Relaxed structures: Fm-3m VN(100) on Fm-3m Ir2P(100)

9 cells of VN(100) on 5 of Ir2P(100), with [01-1] along [01-3]; the film is strained by +0.6% and +0.6% in the plane and −0.1% along its normal. The learned potential PET-MAD placed the film on the substrate, for up to three pairs of terminations. DFT then relaxed up to 6 Å on each side of the interface, with the rest of the substrate held and the rest of the film rigid, and the same atoms of each slab alone.

The interface (50 Ir, 54 N, 25 P and 54 V atoms), relaxed in r2SCAN+rVV10:
183
Lattice="3.911 7.822 0 -7.822 3.911 0 0 0 38.4" pbc="T T F"
P -1.955 1.954 6.883
P -5.866 5.864 6.883
P -1.955 5.864 6.883
P 1.956 5.864 6.883
P -1.955 9.775 6.883
Ir -3.909 1.953 8.13
Ir 0.002 1.954 8.13
Ir -5.864 3.909 8.13
Ir -1.953 3.909 8.13
Ir -3.909 5.864 8.13
Ir 0.002 5.864 8.13
Ir -5.864 7.82 8.13
Ir -1.953 7.82 8.13
Ir 1.958 7.82 8.13
Ir -3.909 9.775 8.13
P -7.82 3.911 9.512
P -3.909 3.911 9.512
P 0.002 3.911 9.512
P -3.909 7.822 9.512
P 0.002 7.822 9.512
Ir -3.909 1.955 10.896
Ir 0.002 1.955 10.896
Ir -5.864 3.91 10.895
Ir -1.953 3.91 10.895
Ir -3.909 5.866 10.896
Ir 0.002 5.866 10.896
Ir -5.864 7.821 10.895
Ir -1.953 7.821 10.895
Ir 1.958 7.821 10.895
Ir -3.909 9.777 10.896
P -1.956 1.956 12.266
P -5.867 5.867 12.266
P -1.956 5.867 12.266
P 1.956 5.867 12.266
P -1.956 9.777 12.266
Ir -3.911 1.956 13.649
Ir 0 1.956 13.649
Ir -5.867 3.911 13.649
Ir -1.955 3.911 13.649
Ir 1.956 3.911 13.649
Ir -3.911 5.867 13.649
Ir 0 5.867 13.649
Ir -1.955 7.822 13.649
Ir 1.956 7.822 13.649
Ir -3.911 9.777 13.649
P 0.012 0.025 15.012
P -3.907 3.909 15.025
P -0.007 3.909 15.024
P -3.914 7.807 15.018
P -0.003 7.821 15.023
Ir -3.904 9.802 16.298
Ir 0.017 1.948 16.44
Ir -5.845 3.89 16.433
Ir -1.954 3.899 16.437
Ir 1.949 3.926 16.391
Ir -3.924 5.857 16.443
Ir -0.03 5.872 16.426
Ir -1.971 7.815 16.428
Ir 1.962 7.822 16.424
Ir 0.03 9.761 16.423
P 1.908 5.908 17.742
P -1.903 9.717 17.748
P -1.903 1.939 17.811
P -2.012 5.846 17.797
P -5.876 5.853 17.794
Ir -3.93 9.663 18.923
Ir 1.896 3.979 19.103
Ir 0.083 2.033 19.234
Ir -5.884 3.756 19.173
Ir -1.957 3.912 19.2
Ir -4.043 5.744 19.235
Ir 0.001 6.047 19.17
Ir -2.21 7.723 19.214
Ir 2.213 7.832 19.216
Ir 0.017 9.587 19.163
V -3.952 3.528 21.005
V 0.042 4.357 21.016
N 3.027 7.807 21.206
N -3.075 7.927 21.154
N -2.026 10.663 21.216
V -1.542 2 21.346
N 0.559 2.501 21.277
N -1.951 3.943 21.319
N -4.495 5.394 21.302
N -0.539 6.407 21.261
N 0.492 9.299 21.259
V -3.952 9.845 21.325
V -6.895 4.554 21.442
N 1.969 5.111 21.416
V -2.417 5.869 21.355
V -4.887 7.277 21.372
V -1.364 8.876 21.43
V 1.306 6.855 21.454
N -3.987 3.384 23.167
N -0.042 4.488 23.248
N -1.355 1.961 23.316
N -2.554 5.908 23.312
N -5.243 7.174 23.34
V 3.243 7.796 23.341
V -3.232 7.878 23.278
N -1.287 8.489 23.338
V -2.026 10.482 23.349
N -6.538 4.63 23.372
V -0.55 6.374 23.407
N 1.274 7.21 23.359
V 0.561 9.34 23.414
N -3.949 9.78 23.365
V 0.599 2.634 23.52
V -2.069 3.88 23.494
V 1.851 5.213 23.482
V -4.461 5.329 23.5
V -3.76 3.193 25.268
V -1.459 2.062 25.382
N 0.628 2.627 25.427
N -1.917 4.04 25.432
V -6.649 4.417 25.438
V 0.086 4.705 25.359
N -4.639 5.094 25.425
N 2.055 5.17 25.443
V -2.815 5.972 25.356
N -0.775 6.529 25.386
V 1.19 7.015 25.38
V -5.051 7.072 25.393
N -3.26 7.934 25.352
N 3.131 7.882 25.367
V -1.278 8.513 25.433
N 0.651 9.047 25.387
V -3.812 9.981 25.407
N -1.852 10.446 25.358
N -1.324 1.973 27.399
V 0.631 2.625 27.399
N -3.932 3.277 27.399
V -1.976 3.929 27.399
N -6.539 4.58 27.399
N -0.021 4.58 27.399
V -4.583 5.232 27.399
V 1.935 5.232 27.399
N -2.628 5.884 27.399
V -0.672 6.536 27.399
N -5.235 7.188 27.399
N 1.283 7.188 27.399
V -3.28 7.84 27.399
V 3.239 7.84 27.399
N -1.324 8.491 27.399
V 0.631 9.143 27.399
N -3.932 9.795 27.399
V -1.976 10.447 27.399
N 0.64 2.626 29.43
N -1.967 3.929 29.43
N -4.575 5.233 29.43
N 1.944 5.233 29.43
N -0.664 6.537 29.43
N -3.271 7.84 29.43
N 3.247 7.84 29.43
N 0.64 9.144 29.43
N -1.967 10.448 29.43
V -1.316 1.975 29.532
V -3.924 3.279 29.532
V -6.531 4.582 29.532
V -0.013 4.582 29.532
V -2.62 5.886 29.532
V -5.227 7.189 29.532
V 1.291 7.19 29.532
V -1.316 8.493 29.532
V -3.924 9.797 29.532
V 0.628 2.623 31.334
V -1.979 3.927 31.334
V -4.587 5.231 31.334
V 1.932 5.231 31.334
V -0.676 6.534 31.334
V -3.283 7.838 31.334
V 3.235 7.838 31.334
V 0.628 9.142 31.334
V -1.979 10.445 31.334
N -1.322 1.972 31.576
N -3.929 3.276 31.576
N -6.536 4.58 31.576
N -0.018 4.58 31.576
N -2.625 5.883 31.576
N -5.233 7.187 31.576
N 1.286 7.187 31.576
N -1.322 8.491 31.576
N -3.929 9.794 31.576

The strained slab of Fm-3m VN(100) alone (54 N and 54 V atoms), relaxed in r2SCAN+rVV10:
108
Lattice="3.911 7.822 0 -7.822 3.911 0 0 0 24" pbc="T T F"
N 0.657 2.613 6.724
N -2.012 3.879 6.769
N 3.277 7.81 6.83
N 0.691 9.072 6.781
N -1.918 10.484 6.778
N 1.942 5.226 6.936
N -4.547 5.25 6.916
N -0.67 6.497 6.892
N -3.268 7.844 6.916
V -1.216 1.962 7.022
V -3.92 3.111 7.051
V -0.064 4.463 7.081
V -6.484 4.655 7.071
V -2.556 5.86 7.092
V 1.213 7.137 7.075
V -5.315 7.206 7.102
V -1.303 8.544 7.11
V -3.739 9.825 7.083
N -1.299 1.961 8.92
V 0.653 2.598 8.871
V -1.946 3.948 8.852
V 3.235 7.793 8.892
V 0.643 9.15 8.875
V -1.946 10.41 8.91
N -3.912 3.271 8.957
N 0.027 4.55 8.981
N -6.529 4.556 8.975
V -4.612 5.267 9.01
N -2.621 5.867 9.003
V -0.672 6.454 9.032
N -5.228 7.204 8.995
N 1.28 7.187 8.976
V -3.266 7.8 9.028
N -1.298 8.455 9.006
N -3.885 9.773 8.985
V 2.008 5.293 9.05
N 0.594 2.668 10.963
N -2.021 3.835 10.964
V -0.182 4.639 11.043
N -4.432 5.138 11.027
N 1.905 5.103 11.04
N -0.577 6.621 11.032
V -5.273 6.971 11.032
V 1.515 7.085 11.047
N -3.256 7.817 11.049
N 3.35 7.896 10.982
V -1.206 8.661 11.038
N 0.735 9.04 10.968
V -4.075 9.859 11.036
N -2.036 10.485 10.988
V -1.297 1.952 11.075
V -3.971 3.057 11.094
V -6.403 4.74 11.062
V -2.41 5.779 11.064
N -1.301 1.955 13.027
V 0.654 2.607 13.027
N -3.909 3.259 13.027
V -1.953 3.911 13.027
N -6.516 4.563 13.027
N 0.002 4.563 13.027
V -4.56 5.215 13.027
V 1.958 5.215 13.027
N -2.605 5.866 13.027
V -0.649 6.518 13.027
N -5.212 7.17 13.027
N 1.306 7.17 13.027
V -3.257 7.822 13.027
V 3.261 7.822 13.027
N -1.301 8.474 13.027
V 0.654 9.126 13.027
N -3.909 9.777 13.027
V -1.953 10.429 13.027
N 0.663 2.608 15.058
N -1.944 3.912 15.058
N -4.552 5.215 15.058
N 1.967 5.215 15.058
N -0.641 6.519 15.058
N -3.248 7.823 15.058
N 3.27 7.823 15.058
N 0.663 9.126 15.058
N -1.944 10.43 15.058
V -1.293 1.957 15.16
V -3.901 3.261 15.16
V -6.508 4.564 15.16
V 0.01 4.564 15.16
V -2.597 5.868 15.16
V -5.204 7.172 15.16
V 1.314 7.172 15.16
V -1.293 8.475 15.16
V -3.901 9.779 15.16
V 0.651 2.606 16.962
V -1.956 3.909 16.962
V -4.564 5.213 16.962
V 1.955 5.213 16.962
V -0.653 6.517 16.962
V -3.26 7.82 16.962
V 3.258 7.82 16.962
V 0.651 9.124 16.962
V -1.956 10.428 16.962
N -1.299 1.955 17.204
N -3.906 3.258 17.204
N -6.514 4.562 17.204
N 0.005 4.562 17.204
N -2.603 5.866 17.204
N -5.21 7.169 17.204
N 1.308 7.169 17.204
N -1.299 8.473 17.204
N -3.906 9.777 17.204
